Relaxed surfaces of Tl2TeO6 (P321)

Miller indices refer to the conventional cell with roughly a = 9.1 Å, c = 5.0 Å. A slab's termination, or an adsorbate's site, needn't be the most stable one. Unless it was free, the lattice is the bulk crystal's, which may come from another functional.

A (10-10) slab with H added as an adsorbate (1 H, 18 O, 3 Te and 6 Tl atoms), relaxed in r2SCAN with the first 15 atoms held:
28
Lattice="5.0186 0 0 0 9.1402 0 0 0 21.7699" pbc="T T F"
O 1.364 4.954 5.833
O 1.64 8.069 5.888
O 1.82 1.573 6.262
Tl 0.203 6.39 6.715
Te 2.535 0.028 7.069
Tl 2.266 3.516 7.12
O 3.709 7.625 7.598
O 3.854 1.179 7.796
O 3.983 4.577 8.002
O 1.488 8.806 8.603
O 1.095 5.733 8.757
O 1.113 2.987 8.949
Tl 0 1.07 9.635
Te 0 4.385 9.635
Tl 2.509 7.052 9.635
O 3.952 2.959 10.351
O 3.917 5.705 10.547
O 3.702 8.752 10.721
O 1.036 4.588 11.299
O 1.361 1.146 11.424
O 1.495 7.565 11.701
Tl 2.474 3.153 11.973
Te 2.635 9.05 12.254
Tl 4.82 6.298 12.551
O 3.294 1.462 13.111
O 3.525 4.602 13.364
O 3.607 7.929 13.42
H 3.951 4.074 14.053

A (10-10) slab (18 O, 3 Te and 6 Tl atoms), relaxed in r2SCAN with the first 15 atoms held:
27
Lattice="5.0186 0 0 0 9.1402 0 0 0 21.7699" pbc="T T F"
O 1.364 4.954 5.833
O 1.64 8.069 5.888
O 1.82 1.573 6.262
Tl 0.203 6.39 6.715
Te 2.535 0.028 7.069
Tl 2.266 3.516 7.12
O 3.709 7.625 7.598
O 3.854 1.179 7.796
O 3.983 4.577 8.002
O 1.488 8.806 8.603
O 1.095 5.733 8.757
O 1.113 2.987 8.949
Tl 0 1.07 9.635
Te 0 4.385 9.635
Tl 2.509 7.052 9.635
O 3.906 2.987 10.32
O 3.924 5.732 10.514
O 3.532 8.806 10.668
O 1.038 4.579 11.269
O 1.168 1.184 11.476
O 1.303 7.63 11.668
Tl 2.748 3.511 12.147
Te 2.483 0.027 12.2
Tl 4.814 6.386 12.556
O 3.208 1.57 13.004
O 3.652 4.947 13.435
O 3.37 8.064 13.382

A (10-10) slab with H added as an adsorbate (1 H, 18 O, 3 Te and 6 Tl atoms, net moment 1 μB), relaxed in HSE06+D4 with the first 15 atoms held:
28
Lattice="5.0186 0 0 0 9.1402 0 0 0 21.7699" pbc="T T F"
O 1.364 4.954 5.833
O 1.64 8.069 5.888
O 1.82 1.573 6.262
Tl 0.203 6.39 6.715
Te 2.535 0.028 7.069
Tl 2.266 3.516 7.12
O 3.709 7.625 7.598
O 3.854 1.179 7.796
O 3.983 4.577 8.002
O 1.488 8.806 8.603
O 1.095 5.733 8.757
O 1.113 2.987 8.949
Tl 0 1.07 9.635
Te 0 4.385 9.635
Tl 2.509 7.052 9.635
O 3.94 2.959 10.301
O 3.925 5.709 10.526
O 3.673 8.786 10.646
O 1.021 4.536 11.255
O 1.31 1.188 11.396
O 1.41 7.683 11.516
Tl 2.477 3.155 11.897
Te 2.573 9.066 12.132
Tl 4.779 6.289 12.649
O 3.285 1.443 12.967
O 3.358 4.537 13.352
O 3.344 7.93 13.367
H 3.754 4.007 14.051

A (10-10) slab (18 O, 3 Te and 6 Tl atoms), relaxed in HSE06+D4 with the first 15 atoms held:
27
Lattice="5.0186 0 0 0 9.1402 0 0 0 21.7699" pbc="T T F"
O 1.364 4.954 5.833
O 1.64 8.069 5.888
O 1.82 1.573 6.262
Tl 0.203 6.39 6.715
Te 2.535 0.028 7.069
Tl 2.266 3.516 7.12
O 3.709 7.625 7.598
O 3.854 1.179 7.796
O 3.983 4.577 8.002
O 1.488 8.806 8.603
O 1.095 5.733 8.757
O 1.113 2.987 8.949
Tl 0 1.07 9.635
Te 0 4.385 9.635
Tl 2.509 7.052 9.635
O 3.919 2.997 10.321
O 3.936 5.745 10.481
O 3.509 8.821 10.623
O 1.041 4.563 11.25
O 1.128 1.13 11.457
O 1.315 7.612 11.646
Te 2.475 0.025 12.149
Tl 2.761 3.524 12.117
Tl 4.821 6.388 12.505
O 3.165 1.578 12.933
O 3.374 8.074 13.312
O 3.673 4.956 13.365

A (10-10) slab with H added as an adsorbate (1 H, 18 O, 3 Te and 6 Tl atoms), relaxed in HSE06+D4 with the first 15 atoms held:
28
Lattice="5.0186 0 0 0 9.1402 0 0 0 21.7699" pbc="T T F"
O 1.364 4.954 5.833
O 1.64 8.069 5.888
O 1.82 1.573 6.262
Tl 0.203 6.39 6.715
Te 2.535 0.028 7.069
Tl 2.266 3.516 7.12
O 3.709 7.625 7.598
O 3.854 1.179 7.796
O 3.983 4.577 8.002
O 1.488 8.806 8.603
O 1.095 5.733 8.757
O 1.113 2.987 8.949
Tl 0 1.07 9.635
Te 0 4.385 9.635
Tl 2.509 7.052 9.635
O 3.953 2.965 10.33
O 3.936 5.722 10.521
O 3.682 8.782 10.672
O 1.031 4.558 11.274
O 1.344 1.148 11.39
O 1.475 7.595 11.629
Tl 2.471 3.146 11.917
Te 2.614 9.057 12.186
Tl 4.808 6.302 12.537
O 3.272 1.457 13.031
O 3.49 4.582 13.29
O 3.541 7.924 13.347
H 3.858 4.085 14.028
